Relaxed structures: C2/m SrBi2O4(100) on C2/m AlNbO4(110)

3 cells of SrBi2O4(100) on 2 of AlNbO4(110), with [01-1] along [1-12]; the film is strained by +2.5% and −2.6% in the plane and +0.2% along its normal. The learned potential PET-MAD placed the film on the substrate, for up to three pairs of terminations. DFT then relaxed up to 6 Å on each side of the interface, with the rest of the substrate held and the rest of the film rigid, and the same atoms of each slab alone.

The strained slab of C2/m SrBi2O4(100) alone (24 Bi, 48 O and 12 Sr atoms), relaxed in r2SCAN+rVV10:
84
Lattice="-4.4462 6.1866 0 -8.2298 -6.1866 0 0 0 30.24" pbc="T T F"
Bi -8.335 -3.744 6.99
Bi -7.074 0.38 6.99
Bi -5.813 4.505 6.99
O -7.111 -1.877 7.322
O -0.143 0.186 7.322
O -5.851 2.247 7.322
O -6.333 -4.387 7.352
O -5.072 -0.263 7.353
O -3.811 3.861 7.352
Bi -5.047 -2.536 7.455
Bi -10.755 -0.474 7.455
Bi -3.787 1.588 7.455
O -9.056 -3.506 8.872
O -2.087 -1.444 8.872
O -7.795 0.618 8.872
O -5.128 -2.565 9.46
O -10.835 -0.503 9.46
O -3.867 1.559 9.46
Sr -7.407 -1.762 10.057
Sr -0.438 0.3 10.057
Sr -6.146 2.362 10.057
Sr -3.778 -0.761 10.601
Sr -9.486 1.301 10.601
Sr -2.517 3.363 10.601
O -7.31 -4.078 11.221
O -6.049 0.046 11.221
O -4.788 4.17 11.221
O -9.122 -1.093 11.752
O -2.154 0.969 11.752
O -7.861 3.031 11.752
Bi -7.384 -4.091 13.232
Bi -6.123 0.034 13.232
Bi -4.862 4.158 13.232
O -6.1 -2.252 13.39
O -4.067 -0.65 13.382
O -11.807 -0.189 13.39
O -9.775 1.413 13.382
O -4.839 1.873 13.39
O -2.806 3.475 13.382
Bi -4.075 -2.921 13.671
Bi -9.782 -0.859 13.671
Bi -2.814 1.203 13.671
Bi -8.335 -6.029 16.567
Bi -7.074 -1.904 16.567
Bi -5.813 2.22 16.567
O -5.051 -2.574 16.848
O -10.758 -0.512 16.848
O -3.789 1.55 16.848
O -7.083 -4.174 16.857
O -5.821 -0.05 16.857
O -4.56 4.075 16.857
Bi -3.768 -0.74 17.009
Bi -9.475 1.323 17.009
Bi -2.507 3.385 17.009
O -7.743 -1.672 18.483
O -0.774 0.39 18.483
O -6.481 2.452 18.483
O -3.862 -0.749 19.024
O -9.569 1.313 19.024
O -2.6 3.375 19.024
Sr -7.381 -4.072 19.651
Sr -6.12 0.053 19.651
Sr -4.858 4.177 19.651
Sr -9.461 -1.005 20.176
Sr -2.492 1.058 20.176
Sr -8.2 3.12 20.176
O -6.028 -2.271 20.803
O -11.735 -0.209 20.803
O -4.766 1.854 20.803
O -9.085 -3.387 21.337
O -2.117 -1.325 21.337
O -7.824 0.737 21.337
Bi -6.095 -2.306 22.814
Bi -11.802 -0.244 22.814
Bi -4.834 1.819 22.814
O -4.035 -2.962 22.934
O -9.742 -0.9 22.934
O -4.81 -0.453 22.912
O -2.773 1.162 22.934
O -10.517 1.61 22.912
O -3.548 3.672 22.912
Bi -9.761 -3.158 23.235
Bi -2.793 -1.096 23.235
Bi -8.5 0.967 23.235
